Relaxed structures: P42/mnm MgF2(101) on I-42d CuInSe2(101)

3 cells of MgF2(101) on 2 of CuInSe2(101), with [11-1] along [11-1]; the film is strained by +3.2% and −3.8% in the plane and +0.2% along its normal. The learned potential PET-MAD placed the film on the substrate, for up to three pairs of terminations. DFT then relaxed up to 6 Å on each side of the interface, with the rest of the substrate held and the rest of the film rigid, and the same atoms of each slab alone.

The interface (20 Cu, 96 F, 20 In, 48 Mg and 40 Se atoms), relaxed in r2SCAN+rVV10:
224
Lattice="-2.893 6.4874 0 -8.6791 -6.4874 0 0 0 60.48" pbc="T T F"
Se -7.071 -4.429 7.392
Se -4.178 2.059 7.392
Cu -8.678 -5.808 8.165
Cu -5.785 0.68 8.165
Cu -8.384 -3.112 8.76
Cu -5.491 3.376 8.76
Se -7.375 -0.758 8.939
Se -1.589 -0.758 8.939
In -8.797 1.386 9.584
In -3.01 1.387 9.584
Se -10.034 -3.203 10.398
Se -7.141 3.284 10.398
In -5.808 -1.179 10.987
In -2.915 5.309 10.987
Se -10.117 0.802 11.79
Se -4.331 0.802 11.79
Cu -8.679 -3.834 12.282
Cu -5.786 2.654 12.282
Se -7.407 -1.889 12.929
Se -4.514 4.598 12.929
Cu -8.679 0.055 13.576
Cu -2.893 0.055 13.576
Se -7.233 1.921 14.067
Se -1.446 1.921 14.067
In -5.786 -2.544 14.871
In -2.893 3.944 14.871
Se -9.951 -0.599 15.518
Se -4.165 -0.599 15.518
In -8.679 -5.142 16.166
In -5.786 1.345 16.166
Se -7.233 -3.12 16.97
Se -4.34 3.367 16.97
Cu -8.679 -1.253 17.46
Cu -2.893 -1.253 17.46
Se -7.407 0.691 18.108
Se -1.621 0.691 18.108
Cu -5.786 -3.852 18.755
Cu -2.893 2.635 18.755
Se -10.126 -1.986 19.246
Se -4.34 -1.986 19.246
In -8.679 -6.451 20.05
In -5.786 0.037 20.05
Se -7.058 -4.506 20.697
Se -4.165 1.981 20.697
In -8.679 -2.562 21.345
In -5.786 3.925 21.345
Se -7.233 -0.54 22.148
Se -1.446 -0.54 22.148
Cu -8.679 1.327 22.639
Cu -2.893 1.327 22.639
Se -4.514 -3.216 23.287
Se -1.621 3.271 23.287
Cu -5.786 -1.272 23.934
Cu -2.893 5.216 23.934
Se -10.126 0.595 24.425
Se -4.34 0.595 24.425
In -8.679 -3.87 25.229
In -5.786 2.617 25.229
Se -7.058 -1.926 25.876
Se -4.165 4.561 25.876
In -8.679 0.018 26.523
In -2.893 0.018 26.523
Se -1.442 2.017 27.34
Se -7.255 2.063 27.309
Cu -2.866 3.902 27.786
Cu -5.835 -2.577 27.866
Se -10.278 -0.662 28.468
Se -4.51 -0.631 28.462
Cu -5.8 1.314 29.067
Cu -8.819 -5.338 29.189
Se -4.445 3.296 29.495
Se -7.336 -3.443 29.573
In -8.564 -1.263 30.366
In -2.918 -1.156 30.491
Se -6.864 0.514 31.036
In -5.569 -4.032 31.349
Se -1.319 0.759 31.255
In -2.708 2.911 31.332
Se -10.269 -1.434 32.331
Se -4.382 -2.102 32.399
F -3.947 2.632 32.95
F -6.028 -4.418 33.644
F -8.627 -3.727 33.893
F -4.471 5.127 33.957
F -3.982 0.202 34.092
F -6.747 0.629 34.055
Mg -7.563 -5.096 34.632
Mg -8.915 -1.964 34.58
Mg -5.55 -0.694 34.637
Mg -7.179 2.379 34.635
Mg -3.883 3.477 34.64
Mg -2.233 0.276 34.671
F -7.119 -1.783 35.277
F -9.38 -0.164 35.298
F -2.512 2.157 35.284
F -4.583 -2.31 35.418
F -0.405 0.485 35.399
F -5.357 2.591 35.418
F -3.24 4.314 36.345
F -7.093 -4.354 36.378
F -9.271 -2.7 36.386
F -2.548 -0.545 36.454
F -5.252 -0.055 36.499
F -7.428 1.609 36.459
Mg -7.448 -2.568 37.136
Mg -2.169 2.845 37.134
Mg -4.113 -1.497 37.172
Mg -0.734 -0.414 37.16
Mg -8.946 0.637 37.153
Mg -5.6 1.741 37.186
F -5.666 -2.422 37.936
F -7.832 -0.801 37.896
F -10.496 -0.263 37.908
F -1.088 1.376 37.905
F -3.746 1.918 37.887
F -5.913 3.533 37.927
F -7.798 -3.42 38.914
F -8.539 1.437 38.942
F -1.763 3.623 38.923
F -3.935 5.226 38.928
F -3.695 -0.705 38.95
F -5.875 0.924 38.965
Mg -9.358 -4.336 39.698
Mg -5.983 -3.255 39.699
Mg -10.805 -1.093 39.699
Mg -7.43 -0.011 39.698
Mg -4.055 1.07 39.699
Mg -5.501 4.314 39.698
F -8.315 -5.811 40.467
F -4.186 -3.053 40.47
F -6.386 -1.486 40.467
F -9.008 -0.89 40.47
F -2.258 1.272 40.47
F -4.457 2.838 40.467
F -6.317 -4.114 41.458
F -8.941 -3.516 41.46
F -2.191 -1.354 41.46
F -4.388 0.211 41.458
F -7.012 0.809 41.46
F -2.459 4.535 41.458
Mg -7.896 -4.992 42.229
Mg -9.342 -1.749 42.229
Mg -5.967 -0.667 42.229
Mg -2.592 0.414 42.229
Mg -7.413 2.576 42.229
Mg -4.038 3.658 42.229
F -4.923 -2.143 42.997
F -7.545 -1.546 43
F -9.745 0.02 42.997
F -0.795 0.616 43
F -2.994 2.182 42.997
F -5.617 2.779 43
F -7.478 -4.173 43.991
F -9.676 -2.608 43.988
F -2.925 -0.445 43.988
F -5.55 0.152 43.991
F -7.747 1.717 43.988
F -3.621 4.477 43.991
Mg -7.879 -2.405 44.76
Mg -4.504 -1.323 44.759
Mg -1.129 -0.242 44.76
Mg -9.326 0.84 44.759
Mg -5.951 1.92 44.76
Mg -2.575 3.002 44.759
F -6.082 -2.202 45.53
F -8.282 -0.636 45.528
F -10.904 -0.04 45.53
F -1.531 1.526 45.528
F -4.154 2.122 45.53
F -6.353 3.689 45.528
F -8.213 -3.264 46.519
F -4.087 -0.504 46.521
F -6.284 1.061 46.519
F -8.909 1.659 46.521
F -2.158 3.821 46.521
F -4.355 5.386 46.519
Mg -6.417 -3.061 47.29
Mg -3.041 -1.979 47.289
Mg -7.863 0.184 47.289
Mg -4.488 1.264 47.29
Mg -1.113 2.346 47.289
Mg -2.559 5.589 47.29
F -8.748 -5.617 48.058
F -4.62 -2.859 48.061
F -6.819 -1.292 48.058
F -9.441 -0.696 48.061
F -2.691 1.466 48.061
F -4.89 3.033 48.058
F -6.746 -3.893 49.073
F -9.389 -3.341 49.074
F -2.638 -1.178 49.074
F -4.817 0.432 49.073
F -7.46 0.984 49.074
F -2.888 4.757 49.073
Mg -8.302 -4.792 49.832
Mg -9.762 -1.581 49.832
Mg -6.373 -0.467 49.832
Mg -3.011 0.581 49.832
Mg -7.833 2.744 49.832
Mg -4.444 3.858 49.832
F -5.281 -1.944 50.523
F -7.935 -1.415 50.526
F -10.103 0.219 50.523
F -1.185 0.747 50.526
F -3.352 2.381 50.523
F -6.006 2.91 50.526
F -7.873 -4.034 51.684
F -10.042 -2.408 51.684
F -3.292 -0.245 51.684
F -5.944 0.291 51.684
F -8.113 1.917 51.684
F -4.016 4.616 51.684
Mg -8.146 -2.151 52.322
Mg -4.874 -1.298 52.322
Mg -1.396 0.011 52.322
Mg -9.696 0.864 52.322
Mg -6.218 2.174 52.322
Mg -2.945 3.027 52.322
F -3.785 -2.623 53.089
F -6.437 -2.081 53.095
F -8.606 -0.46 53.089
F -11.259 0.081 53.095
F -1.856 1.702 53.089
F -4.509 2.244 53.095

The strained slab of P42/mnm MgF2(101) alone (96 F and 48 Mg atoms), relaxed in r2SCAN+rVV10:
144
Lattice="-2.893 6.4874 0 -8.6791 -6.4874 0 0 0 33.6" pbc="T T F"
F -6.01 -4.215 7.21
F -8.665 -3.678 7.215
F -4.082 0.11 7.21
F -6.737 0.647 7.215
F -2.153 4.435 7.21
F -4.808 4.972 7.215
Mg -7.57 -5.004 7.968
Mg -9.116 -1.986 7.968
Mg -5.641 -0.679 7.968
Mg -2.366 0.177 7.968
Mg -7.188 2.339 7.968
Mg -3.713 3.646 7.968
F -4.563 -2.266 8.609
F -7.219 -1.734 8.61
F -9.385 -0.104 8.61
F -0.469 0.428 8.61
F -2.636 2.059 8.61
F -5.29 2.59 8.61
F -7.167 -4.363 9.772
F -9.326 -2.715 9.771
F -2.576 -0.553 9.771
F -5.238 -0.038 9.772
F -7.397 1.609 9.771
F -3.31 4.287 9.772
Mg -7.493 -2.558 10.455
Mg -4.134 -1.514 10.454
Mg -0.742 -0.396 10.455
Mg -8.956 0.648 10.455
Mg -5.564 1.767 10.455
Mg -2.206 2.811 10.454
F -5.684 -2.432 11.209
F -7.844 -0.789 11.206
F -10.505 -0.27 11.208
F -1.094 1.374 11.206
F -3.755 1.892 11.208
F -5.915 3.537 11.206
F -7.822 -3.39 12.246
F -3.736 -0.716 12.248
F -5.893 0.934 12.246
F -8.558 1.446 12.248
F -1.807 3.609 12.248
F -3.965 5.26 12.246
Mg -9.379 -4.332 12.999
Mg -6.004 -3.251 13
Mg -10.825 -1.089 13
Mg -7.45 -0.007 12.999
Mg -4.075 1.074 13
Mg -5.522 4.318 12.999
F -8.335 -5.807 13.768
F -4.207 -3.049 13.77
F -6.406 -1.482 13.768
F -9.029 -0.886 13.77
F -2.278 1.276 13.77
F -4.478 2.843 13.768
F -6.337 -4.11 14.759
F -8.962 -3.512 14.761
F -2.211 -1.35 14.761
F -4.409 0.215 14.759
F -7.033 0.813 14.761
F -2.48 4.54 14.759
Mg -7.916 -4.988 15.529
Mg -9.363 -1.745 15.53
Mg -5.987 -0.663 15.529
Mg -2.612 0.418 15.53
Mg -7.434 2.58 15.53
Mg -4.059 3.662 15.529
F -4.943 -2.138 16.298
F -7.566 -1.542 16.301
F -9.765 0.024 16.298
F -0.815 0.62 16.301
F -3.015 2.186 16.298
F -5.637 2.783 16.301
F -7.499 -4.168 17.291
F -9.696 -2.604 17.289
F -2.946 -0.441 17.289
F -5.57 0.156 17.291
F -7.767 1.721 17.289
F -3.641 4.481 17.291
Mg -7.9 -2.401 18.061
Mg -4.525 -1.319 18.06
Mg -1.149 -0.238 18.061
Mg -9.346 0.844 18.06
Mg -5.971 1.924 18.061
Mg -2.596 3.006 18.06
F -6.103 -2.198 18.831
F -8.302 -0.632 18.828
F -10.925 -0.036 18.831
F -1.552 1.531 18.828
F -4.174 2.127 18.831
F -6.374 3.693 18.828
F -8.233 -3.26 19.819
F -1.483 -1.097 19.819
F -4.107 -0.499 19.822
F -6.305 1.065 19.819
F -8.929 1.663 19.822
F -2.179 3.825 19.822
Mg -6.437 -3.057 20.591
Mg -3.062 -1.975 20.59
Mg -7.884 0.188 20.59
Mg -4.508 1.268 20.591
Mg -1.133 2.35 20.59
Mg -2.58 5.593 20.591
F -8.768 -5.613 21.359
F -4.64 -2.854 21.361
F -6.84 -1.288 21.359
F -9.462 -0.692 21.361
F -2.712 1.47 21.361
F -4.911 3.037 21.359
F -6.766 -3.888 22.374
F -9.409 -3.337 22.374
F -2.659 -1.174 22.374
F -4.838 0.437 22.374
F -7.481 0.988 22.374
F -2.909 4.761 22.374
Mg -8.322 -4.788 23.133
Mg -9.782 -1.577 23.133
Mg -6.394 -0.463 23.133
Mg -3.032 0.586 23.133
Mg -7.853 2.748 23.133
Mg -4.465 3.862 23.133
F -5.302 -1.94 23.823
F -7.956 -1.411 23.826
F -10.123 0.223 23.823
F -1.205 0.751 23.826
F -3.373 2.385 23.823
F -6.027 2.914 23.826
F -7.893 -4.03 24.985
F -10.063 -2.404 24.985
F -3.312 -0.241 24.985
F -5.965 0.295 24.985
F -8.134 1.921 24.985
F -4.036 4.62 24.985
Mg -8.167 -2.147 25.623
Mg -4.894 -1.294 25.623
Mg -1.416 0.016 25.623
Mg -9.716 0.868 25.623
Mg -6.238 2.178 25.623
Mg -2.966 3.031 25.623
F -3.805 -2.619 26.39
F -6.458 -2.077 26.396
F -8.627 -0.456 26.39
F -11.28 0.085 26.396
F -1.876 1.706 26.39
F -4.529 2.248 26.396

The interface (20 Cu, 96 F, 20 In, 48 Mg and 40 Se atoms), relaxed in r2SCAN+rVV10:
224
Lattice="-2.893 6.4874 0 -8.6791 -6.4874 0 0 0 60.48" pbc="T T F"
Se -7.294 -0.687 7.253
Se -1.508 -0.687 7.253
Se -9.864 -3.128 8.421
Se -6.971 3.359 8.421
In -8.242 1.174 8.629
In -2.456 1.174 8.629
In -5.763 -1.331 9.195
In -2.87 5.156 9.195
Se -10.252 0.78 10.156
Se -4.465 0.78 10.156
Cu -8.823 -3.772 10.478
Cu -5.93 2.715 10.478
Se -7.387 -1.92 11.191
Se -4.494 4.567 11.191
Cu -8.661 0.029 11.82
Cu -2.875 0.029 11.82
Se -7.245 1.921 12.347
Se -1.458 1.921 12.347
In -5.786 -2.544 13.142
In -2.893 3.944 13.142
Se -9.951 -0.599 13.789
Se -4.165 -0.599 13.789
In -8.679 -5.142 14.436
In -5.786 1.345 14.436
Se -7.233 -3.12 15.24
Se -4.34 3.367 15.24
Cu -8.679 -1.253 15.731
Cu -2.893 -1.253 15.731
Se -7.407 0.691 16.378
Se -1.621 0.691 16.378
Cu -5.786 -3.852 17.026
Cu -2.893 2.635 17.026
Se -10.126 -1.986 17.517
Se -4.34 -1.986 17.517
In -8.679 -6.451 18.321
In -5.786 0.037 18.321
Se -7.058 -4.506 18.968
Se -4.165 1.981 18.968
In -8.679 -2.562 19.615
In -5.786 3.925 19.615
Se -7.233 -0.54 20.419
Se -1.446 -0.54 20.419
Cu -8.679 1.327 20.91
Cu -2.893 1.327 20.91
Se -4.514 -3.216 21.557
Se -1.621 3.271 21.557
Cu -5.786 -1.272 22.205
Cu -2.893 5.216 22.205
Se -10.126 0.595 22.696
Se -4.34 0.595 22.696
In -8.679 -3.87 23.499
In -5.786 2.617 23.499
Se -7.058 -1.926 24.147
Se -4.165 4.561 24.147
In -8.679 0.018 24.794
In -2.893 0.018 24.794
Se -7.233 2.041 25.598
Se -1.446 2.041 25.598
Cu -5.786 -2.58 26.089
Cu -2.893 3.907 26.089
Se -10.3 -0.636 26.736
Se -4.514 -0.636 26.736
Cu -8.672 -5.175 27.366
Cu -5.78 1.308 27.377
Se -4.361 3.196 27.832
Se -7.211 -3.345 27.887
In -8.597 -1.272 28.616
In -2.997 -1.371 28.744
Se -1.338 0.586 29.233
Se -7.143 0.792 29.3
In -2.839 2.645 29.871
In -6.009 -3.886 30.168
Se -9.992 -1.903 30.719
Se -4.606 -1.714 30.823
Cu -11.289 0.079 30.781
Cu -5.471 0.689 30.901
Cu -5.89 3.351 31.582
Cu -8.485 -3.058 32.044
Se -4.053 2.115 32.033
Se -7.24 -4.968 32.157
F -8.83 -1.815 33.943
F -6.919 2.645 33.923
F -2.165 0.426 34.045
F -2.807 5.357 33.994
F -6.509 -2.995 34.069
F -4.983 0.847 34.29
Mg -0.413 0.56 34.746
Mg -8.546 1.939 34.722
Mg -5.234 2.684 34.8
Mg -1.791 3.989 34.779
Mg -7.158 -1.461 34.886
Mg -3.692 -0.375 34.86
F -9.385 -4.055 35.424
F -7.511 0.345 35.442
F -10.108 0.876 35.438
F -3.347 2.938 35.44
F -2.613 -1.931 35.465
F -5.262 -1.329 35.589
F -10.021 -1.795 36.545
F -7.405 -2.31 36.62
F -0.623 -0.193 36.558
F -3.263 0.34 36.626
F -5.467 2.025 36.639
F -8.118 2.54 36.566
Mg -8.953 -3.287 37.287
Mg -5.564 -2.176 37.332
Mg -2.176 -1.141 37.3
Mg -10.376 0.002 37.272
Mg -7.033 1.071 37.3
Mg -3.629 2.137 37.3
F -7.842 -4.723 38.04
F -8.575 0.132 38.041
F -1.817 2.287 38.043
F -3.96 3.917 38.046
F -3.741 -2.039 38.064
F -5.933 -0.391 38.06
F -5.881 -3.016 39.093
F -8.544 -2.489 39.083
F -10.699 -0.851 39.064
F -1.777 -0.323 39.08
F -3.95 1.315 39.09
F -6.621 1.84 39.096
Mg -7.438 -3.944 39.841
Mg -4.062 -2.864 39.842
Mg -8.884 -0.701 39.842
Mg -5.509 0.381 39.841
Mg -2.134 1.461 39.842
Mg -3.58 4.706 39.841
F -9.016 -4.824 40.612
F -4.465 -1.095 40.61
F -7.087 -0.499 40.612
F -9.287 1.068 40.61
F -2.536 3.23 40.61
F -5.159 3.826 40.612
F -7.02 -3.125 41.603
F -9.218 -1.56 41.601
F -2.467 0.602 41.601
F -5.091 1.2 41.603
F -7.289 2.765 41.601
F -3.163 5.525 41.603
Mg -7.421 -1.357 42.372
Mg -4.046 -0.275 42.371
Mg -0.671 0.805 42.372
Mg -8.868 1.887 42.371
Mg -5.493 2.968 42.372
Mg -2.117 4.05 42.371
F -7.553 -5.48 43.143
F -9.752 -3.913 43.14
F -3.002 -1.751 43.14
F -5.624 -1.155 43.143
F -7.824 0.412 43.14
F -3.696 3.17 43.143
F -5.557 -3.781 44.133
F -7.755 -2.216 44.131
F -10.379 -1.618 44.133
F -1.004 -0.054 44.131
F -3.629 0.544 44.133
F -5.826 2.109 44.131
Mg -9.334 -3.094 44.902
Mg -5.958 -2.013 44.903
Mg -2.583 -0.931 44.902
Mg -10.78 0.149 44.903
Mg -7.405 1.231 44.902
Mg -4.03 2.312 44.903
F -8.29 -4.569 45.67
F -4.162 -1.811 45.673
F -6.361 -0.244 45.67
F -8.983 0.352 45.673
F -2.233 2.514 45.673
F -4.432 4.08 45.67
F -6.292 -2.872 46.661
F -8.916 -2.274 46.664
F -11.114 -0.71 46.661
F -2.166 -0.112 46.664
F -4.363 1.453 46.661
F -6.988 2.05 46.664
Mg -7.871 -3.75 47.432
Mg -4.496 -2.669 47.433
Mg -9.317 -0.507 47.433
Mg -5.942 0.575 47.432
Mg -2.567 1.656 47.433
Mg -4.013 4.9 47.432
F -9.449 -4.629 48.203
F -4.898 -0.9 48.201
F -7.521 -0.304 48.203
F -9.72 1.262 48.201
F -2.969 3.424 48.201
F -5.592 4.021 48.203
F -4.825 -3.501 49.216
F -7.468 -2.949 49.216
F -9.647 -1.338 49.216
F -2.896 0.824 49.216
F -5.539 1.376 49.216
F -3.61 5.701 49.216
Mg -6.381 -4.4 49.975
Mg -7.841 -1.189 49.975
Mg -4.452 -0.075 49.975
Mg -1.09 0.973 49.975
Mg -5.912 3.136 49.975
Mg -2.523 4.25 49.975
F -7.943 -5.348 50.668
F -3.36 -1.552 50.665
F -6.014 -1.024 50.668
F -8.182 0.611 50.665
F -1.431 2.773 50.665
F -4.086 3.301 50.668
F -5.952 -3.642 51.827
F -8.121 -2.016 51.827
F -10.774 -1.48 51.827
F -1.371 0.146 51.827
F -4.023 0.682 51.827
F -6.192 2.309 51.827
Mg -8.154 -6.084 52.465
Mg -9.704 -3.069 52.465
Mg -6.225 -1.759 52.465
Mg -2.953 -0.907 52.465
Mg -7.775 1.256 52.465
Mg -4.297 2.566 52.465
F -8.614 -4.394 53.232
F -4.516 -1.689 53.238
F -6.685 -0.069 53.232
F -9.338 0.473 53.238
F -2.588 2.636 53.238
F -4.757 4.256 53.232
